Relaxed point defects in Ac4S4TeSe (P21/m)

Each is one defect in a periodic cell, named by the atoms that it adds and removes. Nearby atoms may have rearranged, and its site needn't be the most stable one. Unless it was free, the lattice is the bulk crystal's, which may come from another functional.

Br in place of one S atom (Ac48BrS47Se12Te12, charge +1), relaxed in r2SCAN+rVV10:
120
Lattice="11.9988 0 11.5192 12.1124 0 -11.5105 0.0568 12.8064 -11.5148" pbc="T T T"
S 11.647 11.737 -21.534
Ac 12.019 9.587 -19.335
S 13.598 11.718 -17.917
Ac 8.331 11.738 -17.257
S 10.678 9.576 -16.663
Ac 12.246 11.637 -15.312
Ac 12.261 7.437 -15.225
Se 15.36 7.472 -14.945
Se 15.322 11.751 -14.924
Te 9.317 7.473 -13.886
Te 9.344 11.78 -13.852
Ac 6.088 11.742 -13.614
Ac 18.143 11.746 -13.613
S 12.619 5.325 -13.007
S 12.64 9.611 -13.006
S 4.631 9.609 -12.142
S 16.695 9.599 -12.127
Ac 14.351 3.194 -11.659
Ac 14.353 7.44 -11.664
Ac 2.296 11.747 -11.664
Ac 14.442 11.638 -11.596
Ac 9.864 5.335 -11.371
Ac 9.874 9.607 -11.37
S 7.539 7.471 -10.886
S 19.595 7.465 -10.881
S 7.503 11.74 -10.872
S 19.587 11.739 -10.884
S 11.589 3.2 -10.019
S 11.599 7.474 -10.027
S 11.607 11.762 -10.044
Ac 6.094 5.338 -9.4
Ac 18.129 5.342 -9.403
Ac 6.073 9.595 -9.408
Ac 18.149 9.599 -9.396
Te 14.883 1.069 -9.136
Te 14.908 5.332 -9.142
Te 2.853 9.613 -9.148
Te 14.918 9.561 -9.121
Se 8.86 1.066 -8.05
Se 8.862 5.336 -8.064
Se 8.861 9.616 -8.074
Se 20.918 9.602 -8.06
Ac 11.952 1.066 -7.801
Ac 11.962 5.351 -7.819
Ac 11.959 9.612 -7.797
S 5.573 3.201 -7.208
S 17.615 3.2 -7.195
S 5.574 7.472 -7.202
S 17.63 7.466 -7.197
S 5.56 11.737 -7.199
S 17.629 11.737 -7.203
S 13.541 3.219 -6.401
S 1.475 7.462 -6.375
S 13.531 7.476 -6.371
S 13.538 11.74 -6.38
Ac 15.866 1.067 -5.751
Ac 3.829 5.334 -5.754
Ac 15.878 5.342 -5.76
Ac 3.823 9.598 -5.765
Ac 8.273 3.2 -5.742
Ac 20.33 3.201 -5.735
Ac 8.279 7.481 -5.747
Ac 20.334 7.458 -5.742
Ac 15.884 9.607 -5.75
Ac 8.275 11.737 -5.74
S 10.673 1.068 -5.113
S 22.681 5.326 -5.133
S 10.621 5.365 -5.147
S 10.625 9.615 -5.138
S 6.539 1.067 -4.299
S 18.572 1.067 -4.293
S 6.544 5.33 -4.294
S 18.579 5.331 -4.288
S 6.524 9.609 -4.293
S 18.599 9.611 -4.29
Ac 12.189 3.305 -3.797
Ac 12.205 7.505 -3.71
Ac 12.199 11.752 -3.717
Se 3.247 3.198 -3.44
Se 15.266 3.189 -3.409
Se 15.303 7.468 -3.43
Se 15.303 11.742 -3.436
Te 21.307 3.198 -2.366
Te 9.26 7.463 -2.37
Te 9.252 11.738 -2.372
Te 9.287 3.157 -2.336
Ac 6.03 3.2 -2.098
Ac 18.086 3.196 -2.097
Ac 6.035 7.464 -2.099
Ac 18.091 7.478 -2.095
Br 12.54 1.068 -1.463
S 12.583 5.332 -1.491
S 12.563 9.618 -1.493
S 4.569 1.067 -0.62
S 16.609 1.067 -0.619
S 4.574 5.332 -0.626
S 16.639 5.344 -0.612
Ac 14.297 7.5 -0.15
Ac 14.384 3.303 -0.081
Ac 21.866 1.066 0.148
Ac 9.817 5.332 0.145
Ac 9.807 9.604 0.143
Ac 9.646 1.066 0.276
S 7.445 3.196 0.644
S 19.53 3.198 0.631
S 11.55 3.175 1.47
S 11.542 7.463 1.487
Ac 5.969 1.065 2.128
Ac 18.086 1.065 2.113
Te 14.852 1.069 2.363
Te 14.861 5.385 2.393
Se 8.785 1.066 3.447
Se 8.804 5.323 3.441
Ac 11.911 1.066 3.718
Ac 11.902 5.326 3.718
S 13.482 3.199 5.135
Ac 15.824 1.067 5.756
S 10.561 1.068 6.371
Ac 12.143 3.19 7.798
S 12.504 1.068 10.024
